Relaxed structures: Fm-3m SnTe(110) on P42/mnm TiO2(110)

2 cells of SnTe(110) on 3 of TiO2(110), with [001] along [1-10]; the film is strained by +2.4% and −1.0% in the plane and +0.5% along its normal. The learned potential PET-MAD placed the film on the substrate, for up to three pairs of terminations. DFT then relaxed up to 6 Å on each side of the interface, with the rest of the substrate held and the rest of the film rigid, and the same atoms of each slab alone.

The interface (72 O, 20 Sn, 20 Te and 36 Ti atoms), relaxed in r2SCAN+rVV10:
148
Lattice="0 6.4877 0 -8.8722 0 0 0 0 56" pbc="T T F"
O -8.862 6.484 7.525
O -5.905 6.484 7.525
O -2.947 6.484 7.525
Ti -7.375 0.003 8.586
Ti -4.418 0.003 8.586
Ti -1.461 0.003 8.586
O -7.389 2.026 8.652
O -4.431 2.026 8.652
O -1.474 2.026 8.652
O -7.388 4.46 8.658
O -4.43 4.46 8.658
O -1.473 4.46 8.658
Ti -8.869 3.245 8.98
Ti -5.911 3.245 8.98
Ti -2.954 3.245 8.98
O -5.915 0.003 10.063
O -2.957 0.003 10.063
O 0 0.003 10.063
O -5.915 3.242 10.777
O -2.957 3.242 10.777
O 0 3.242 10.777
Ti -8.861 6.487 11.915
Ti -5.903 6.487 11.915
Ti -2.946 6.487 11.915
O -7.394 1.298 12.024
O -4.436 1.298 12.024
O -1.479 1.298 12.024
O -7.394 5.187 12.024
O -4.437 5.187 12.024
O -1.48 5.187 12.024
Ti -7.394 3.243 12.136
Ti -4.437 3.243 12.136
Ti -1.479 3.243 12.136
O -5.915 3.244 13.312
O -2.957 3.244 13.312
O 0 3.244 13.312
O -5.915 0 14.015
O -2.957 0 14.015
O 0 0 14.015
Ti -7.394 0 15.285
Ti -4.436 0 15.285
Ti -1.479 0 15.285
O -7.394 1.974 15.285
O -4.436 1.974 15.285
O -1.479 1.974 15.285
Ti -5.915 3.244 15.285
Ti -2.957 3.244 15.285
Ti 0 3.244 15.285
O -7.394 4.514 15.285
O -4.436 4.514 15.285
O -1.479 4.514 15.285
O -5.915 0 16.555
O -2.957 0 16.555
O 0 0 16.555
O -5.915 3.244 17.259
O -2.957 3.244 17.259
O 0 3.244 17.259
Ti -5.915 0 18.529
Ti -2.957 0 18.529
Ti 0 0 18.529
O -7.394 1.27 18.529
O -4.436 1.27 18.529
O -1.479 1.27 18.529
Ti -7.394 3.244 18.529
Ti -4.436 3.244 18.529
Ti -1.479 3.244 18.529
O -7.394 5.218 18.529
O -4.436 5.218 18.529
O -1.479 5.218 18.529
O -5.915 3.244 19.799
O -2.957 3.244 19.799
O 0 3.244 19.799
O -5.915 0 20.503
O -2.957 0 20.503
O 0 0 20.503
Ti -7.411 0.006 21.734
Ti -4.438 0.009 21.68
Ti -1.459 0.01 21.727
O -7.394 1.96 21.779
O -4.436 1.962 21.787
O -1.478 1.961 21.779
Ti -5.923 3.248 21.772
Ti -2.948 3.253 21.771
O -7.396 4.527 21.778
O -4.437 4.527 21.785
O -1.477 4.527 21.779
Ti 0.001 3.249 21.871
O -2.946 0.001 23.048
O -5.927 0.001 23.054
O -0.001 0.001 23.1
O -5.957 3.244 23.738
O -2.919 3.244 23.738
O -8.871 3.237 23.783
Ti -4.44 3.241 24.938
Ti -5.91 6.486 24.863
Ti -2.963 6.486 24.851
O -4.436 1.247 25.038
O -4.436 5.242 25.049
Ti -0.001 6.484 24.973
O -7.379 1.238 25.174
O -1.498 1.239 25.168
Ti -7.371 3.24 25.157
Ti -1.519 3.24 25.158
O -7.376 5.245 25.168
O -1.501 5.244 25.162
O -5.837 3.243 26.29
O -3.04 3.243 26.292
O -0.004 3.253 26.312
Sn -4.471 3.241 28.113
Te -4.5 0.052 28.201
Te -0.05 6.428 28.203
Sn -0.058 3.416 28.538
Sn -6.673 0.06 30.323
Sn -2.312 0.061 30.334
Te -6.654 3.239 30.541
Te -2.327 3.237 30.573
Sn -0.055 3.309 32.723
Sn -4.492 3.386 32.797
Te -4.493 6.449 32.763
Te -0.059 6.423 32.766
Te -6.712 3.208 34.987
Te -2.276 3.208 34.987
Sn -6.712 6.451 34.987
Sn -2.276 6.451 34.987
Sn -4.494 3.208 37.239
Sn -0.057 3.208 37.239
Te -4.494 6.451 37.239
Te -0.057 6.451 37.239
Te -6.712 3.208 39.492
Te -2.276 3.208 39.492
Sn -6.712 6.451 39.492
Sn -2.276 6.451 39.492
Sn -4.494 3.208 41.744
Sn -0.057 3.208 41.744
Te -4.494 6.451 41.744
Te -0.057 6.451 41.744
Te -6.712 3.208 43.996
Te -2.276 3.208 43.996
Sn -6.712 6.451 43.996
Sn -2.276 6.451 43.996
Te -4.496 6.358 46.423
Te -0.06 6.358 46.423
Sn -4.491 3.188 46.456
Sn -0.055 3.188 46.456
Sn -6.71 0.151 48.439
Sn -2.274 0.151 48.439
Te -6.713 3.072 48.506
Te -2.277 3.072 48.506

The strained slab of Fm-3m SnTe(110) alone (20 Sn and 20 Te atoms), relaxed in r2SCAN+rVV10:
40
Lattice="0 6.4877 0 -8.8722 0 0 0 0 33.6" pbc="T T F"
Te -4.513 6.383 6.658
Te -0.077 6.383 6.659
Sn -4.513 3.481 6.805
Sn -0.077 3.481 6.805
Sn -6.731 0.025 8.706
Sn -2.295 0.024 8.706
Te -6.732 3.183 8.814
Te -2.295 3.183 8.814
Te -4.512 6.382 11.191
Te -0.076 6.382 11.19
Sn -4.51 3.423 11.264
Sn -0.074 3.423 11.264
Te -6.729 3.219 13.394
Te -2.293 3.219 13.394
Sn -6.729 6.462 13.394
Sn -2.293 6.462 13.394
Sn -4.511 3.219 15.646
Sn -0.074 3.219 15.646
Te -4.511 6.462 15.646
Te -0.074 6.462 15.646
Te -6.729 3.219 17.899
Te -2.293 3.219 17.899
Sn -6.729 6.462 17.899
Sn -2.293 6.462 17.899
Sn -4.511 3.219 20.151
Sn -0.074 3.219 20.151
Te -4.511 6.462 20.151
Te -0.074 6.462 20.151
Te -6.729 3.219 22.404
Te -2.293 3.219 22.404
Sn -6.729 6.462 22.404
Sn -2.293 6.462 22.404
Te -4.513 6.369 24.83
Te -0.077 6.369 24.83
Sn -4.508 3.199 24.863
Sn -0.072 3.199 24.863
Sn -6.727 0.162 26.846
Sn -2.291 0.162 26.846
Te -6.731 3.083 26.913
Te -2.294 3.083 26.913
